Relaxed structures: P21/m HfS3(001) on P42/mnm Bi2MgO6(110)

4 cells of HfS3(001) on 1 of Bi2MgO6(110), with [010] along [1-10]; the film is strained by −4.2% and −5.0% in the plane and +3.2% along its normal. The learned potential PET-MAD placed the film on the substrate, for up to three pairs of terminations. DFT then relaxed up to 6 Å on each side of the interface, with the rest of the substrate held and the rest of the film rigid, and the same atoms of each slab alone.

The interface (28 Bi, 24 Hf, 14 Mg, 84 O and 72 S atoms), relaxed in r2SCAN+rVV10:
222
Lattice="6.825 0 0 0 9.7636 0 0 0 64" pbc="T T F"
O 3.411 0 7.082
O 3.395 3.241 7.187
O 3.41 6.523 7.183
O 5.57 1.603 8.347
O 1.311 4.885 8.253
O 5.515 4.88 8.26
O 1.261 1.596 8.371
Bi 3.416 1.639 8.366
Mg 3.411 4.882 8.364
Bi 3.414 8.125 8.365
O 1.259 8.166 8.366
O 5.568 8.167 8.361
Mg 0 0.001 8.64
Bi 0.006 3.227 8.616
Bi 6.824 6.538 8.613
O 3.411 3.244 9.82
O 3.414 6.515 9.819
O 3.42 9.762 9.765
O 6.821 0 10.618
O 6.822 3.287 10.642
O 6.823 6.475 10.641
O 2.086 1.603 11.92
O 4.739 1.604 11.921
Bi 3.412 3.255 11.914
O 2.055 4.881 11.94
O 4.766 4.881 11.942
Bi 3.41 6.508 11.913
O 2.085 8.159 11.922
O 4.739 8.157 11.924
Mg 3.412 9.762 11.882
Bi 0 1.624 11.984
Mg 6.822 4.881 11.982
Bi 0 8.14 11.983
O 0 3.273 13.246
O 0 6.491 13.246
O 0 0 13.286
O 3.413 0 13.998
O 3.413 3.273 14.038
O 3.413 6.491 14.038
Mg 0 0 15.348
O 1.311 1.609 15.348
Bi 3.413 1.628 15.348
O 5.514 1.609 15.348
Bi 0 3.253 15.348
O 1.35 4.882 15.348
Mg 3.413 4.882 15.348
O 5.475 4.882 15.348
Bi 0 6.51 15.348
Bi 3.413 8.135 15.348
O 1.311 8.155 15.348
O 5.514 8.155 15.348
O 3.413 0 16.698
O 3.413 3.273 16.659
O 3.413 6.491 16.659
O 0 0 17.411
O 0 3.273 17.45
O 0 6.491 17.45
Mg 3.413 0 18.761
Bi 0 1.628 18.761
O 2.102 1.609 18.761
O 4.723 1.609 18.761
Bi 3.413 3.253 18.761
Mg 0 4.882 18.761
O 2.062 4.882 18.761
O 4.763 4.882 18.761
Bi 3.413 6.51 18.761
Bi 0 8.135 18.761
O 2.102 8.155 18.761
O 4.723 8.155 18.761
O 0 0 20.111
O 0 3.273 20.071
O 0 6.491 20.071
O 3.413 0 20.823
O 3.413 3.273 20.863
O 3.413 6.491 20.863
Mg 0 0 22.173
O 1.311 1.609 22.173
Bi 3.413 1.628 22.173
O 5.514 1.609 22.173
Bi 0 3.253 22.173
O 1.35 4.882 22.173
Mg 3.413 4.882 22.173
O 5.475 4.882 22.173
Bi 0 6.51 22.173
Bi 3.413 8.135 22.173
O 1.311 8.155 22.173
O 5.514 8.155 22.173
O 3.413 0 23.523
O 3.413 3.273 23.484
O 3.413 6.491 23.484
O 0 0 24.235
O 0 3.273 24.275
O 0 6.491 24.275
Bi 0.011 8.141 25.514
Mg 3.419 9.744 25.545
Bi 0.009 1.649 25.608
Bi 3.422 3.247 25.586
Mg 0.009 4.856 25.593
Bi 3.418 6.505 25.566
O 2.102 8.134 25.589
O 4.743 8.13 25.627
O 2.11 1.612 25.651
O 4.733 1.61 25.667
O 2.075 4.868 25.663
O 4.768 4.872 25.676
O 0.044 6.498 26.865
O 0.028 9.722 26.918
O 0.024 3.256 26.996
O 3.38 9.684 27.584
O 3.383 6.516 27.733
O 3.404 3.254 27.787
Bi 3.417 1.506 28.917
Bi 0.016 6.508 28.886
Mg 0.016 9.723 28.889
Mg 3.42 4.912 28.96
Bi 3.425 8.155 28.995
O 5.464 1.449 29.084
Bi 6.815 3.202 29.128
O 1.379 1.445 29.198
O 5.429 5.059 29.187
O 5.548 8.125 29.204
O 1.415 5.069 29.306
O 1.3 8.125 29.305
O 3.475 9.726 30.368
O 3.485 3.316 30.54
O 3.515 6.467 30.661
S 2.621 3.447 31.843
S 2.585 6.401 31.918
S 5.616 1.485 32.477
S 2.126 1.556 32.539
S 5.827 3.549 32.503
S 5.839 6.38 32.475
S 5.613 8.439 32.523
S 2.13 8.326 32.556
Hf 3.918 2.521 34.031
Hf 3.916 7.373 34.046
Hf 0.404 2.488 34.251
Hf 0.403 7.41 34.259
S 0.539 0.068 35.039
S 3.922 0.068 35.021
S 0.572 4.949 34.981
S 3.93 4.945 34.984
S 2.238 2.517 36.014
S 2.238 7.379 36.023
S 5.558 2.506 36.058
S 5.558 7.389 36.066
Hf 2.229 0.066 36.964
Hf 5.642 0.066 36.964
Hf 2.229 4.948 36.964
Hf 5.642 4.948 36.964
S 0.517 1.112 38.562
S 3.93 1.112 38.562
S 0.53 3.917 38.579
S 3.942 3.917 38.579
S 0.517 5.994 38.562
S 3.93 5.994 38.562
S 0.53 8.798 38.579
S 3.942 8.798 38.579
S 2.234 2.595 41.709
S 5.646 2.595 41.709
S 2.225 4.671 41.704
S 5.638 4.671 41.704
S 2.234 7.477 41.709
S 5.646 7.477 41.709
S 2.225 9.553 41.704
S 5.638 9.553 41.704
Hf 0.523 3.637 43.314
Hf 3.936 3.637 43.314
Hf 0.523 8.519 43.314
Hf 3.936 8.519 43.314
S 0.523 1.195 44.255
S 3.936 1.195 44.255
S 0.523 6.077 44.255
S 3.936 6.077 44.255
S 2.229 3.637 45.224
S 5.642 3.637 45.224
S 2.229 8.518 45.224
S 5.642 8.518 45.224
Hf 2.229 1.195 46.166
Hf 5.642 1.195 46.166
Hf 2.229 6.077 46.166
Hf 5.642 6.077 46.166
S 0.53 0.164 47.78
S 3.942 0.164 47.78
S 0.517 2.241 47.763
S 3.93 2.241 47.763
S 0.53 5.046 47.78
S 3.942 5.046 47.78
S 0.517 7.123 47.763
S 3.93 7.123 47.763
S 2.225 0.918 50.906
S 5.638 0.918 50.906
S 2.234 3.724 50.911
S 5.646 3.724 50.911
S 2.225 5.8 50.906
S 5.638 5.8 50.906
S 2.234 8.606 50.911
S 5.646 8.606 50.911
Hf 0.523 4.766 52.516
Hf 3.936 4.766 52.516
Hf 0.523 9.648 52.516
Hf 3.936 9.648 52.516
S 0.522 2.324 53.448
S 3.934 2.324 53.448
S 0.522 7.206 53.448
S 3.934 7.206 53.448
S 2.228 4.766 54.416
S 5.641 4.766 54.416
S 2.228 9.648 54.416
S 5.641 9.648 54.416
Hf 2.228 2.325 55.351
Hf 5.64 2.325 55.351
Hf 2.228 7.207 55.351
Hf 5.64 7.207 55.351
S 0.517 3.366 56.95
S 3.93 3.366 56.95
S 0.517 8.248 56.95
S 3.93 8.248 56.95
S 0.526 1.29 56.963
S 3.939 1.29 56.963
S 0.526 6.172 56.963
S 3.939 6.172 56.963

The strained slab of P21/m HfS3(001) alone (24 Hf and 72 S atoms), relaxed in r2SCAN+rVV10:
96
Lattice="6.825 0 0 0 9.7636 0 0 0 38.4" pbc="T T F"
S 2.255 1.474 6.952
S 5.668 1.461 6.965
S 5.663 3.547 6.962
S 2.25 3.56 6.975
S 5.668 6.342 6.965
S 2.255 6.354 6.953
S 2.251 8.44 6.974
S 5.663 8.428 6.962
Hf 0.547 2.506 8.565
Hf 3.959 2.506 8.565
Hf 0.547 7.387 8.565
Hf 3.959 7.387 8.565
S 0.547 0.064 9.515
S 3.959 0.065 9.515
S 0.547 4.946 9.515
S 3.959 4.946 9.515
S 2.253 2.505 10.482
S 5.665 2.505 10.481
S 2.253 7.386 10.481
S 5.666 7.387 10.481
Hf 2.253 0.064 11.429
Hf 5.665 0.064 11.429
Hf 2.253 4.946 11.429
Hf 5.665 4.946 11.429
S 0.541 1.11 13.027
S 3.954 1.11 13.027
S 0.553 3.915 13.044
S 3.966 3.915 13.044
S 0.541 5.992 13.027
S 3.954 5.992 13.027
S 0.553 8.796 13.044
S 3.966 8.796 13.044
S 2.257 2.593 16.175
S 5.67 2.593 16.175
S 2.248 4.669 16.169
S 5.661 4.669 16.169
S 2.257 7.475 16.175
S 5.67 7.475 16.175
S 2.248 9.55 16.169
S 5.661 9.55 16.169
Hf 0.547 3.635 17.779
Hf 3.959 3.635 17.779
Hf 0.547 8.517 17.779
Hf 3.959 8.517 17.779
S 0.547 1.193 18.72
S 3.959 1.193 18.72
S 0.547 6.075 18.72
S 3.959 6.075 18.72
S 2.253 3.635 19.689
S 5.665 3.635 19.689
S 2.253 8.516 19.689
S 5.665 8.516 19.689
Hf 2.253 1.193 20.631
Hf 5.665 1.193 20.631
Hf 2.253 6.075 20.631
Hf 5.665 6.075 20.631
S 0.553 0.162 22.246
S 3.966 0.162 22.246
S 0.541 2.239 22.229
S 3.954 2.239 22.229
S 0.553 5.044 22.246
S 3.966 5.044 22.246
S 0.541 7.121 22.229
S 3.954 7.121 22.229
S 2.248 0.916 25.371
S 5.661 0.916 25.371
S 2.257 3.722 25.376
S 5.67 3.722 25.376
S 2.248 5.798 25.371
S 5.661 5.798 25.371
S 2.257 8.604 25.376
S 5.67 8.604 25.376
Hf 0.547 4.764 26.981
Hf 3.959 4.764 26.981
Hf 0.547 9.646 26.981
Hf 3.959 9.646 26.981
S 0.545 2.322 27.913
S 3.958 2.322 27.913
S 0.545 7.204 27.913
S 3.958 7.204 27.913
S 2.252 4.764 28.881
S 5.664 4.764 28.881
S 2.252 9.646 28.881
S 5.664 9.646 28.881
Hf 2.251 2.323 29.816
Hf 5.663 2.323 29.816
Hf 2.251 7.205 29.816
Hf 5.663 7.205 29.816
S 0.55 1.288 31.428
S 3.962 1.288 31.428
S 0.541 3.364 31.415
S 3.953 3.364 31.415
S 0.55 6.17 31.428
S 3.962 6.17 31.428
S 0.541 8.246 31.415
S 3.953 8.246 31.415
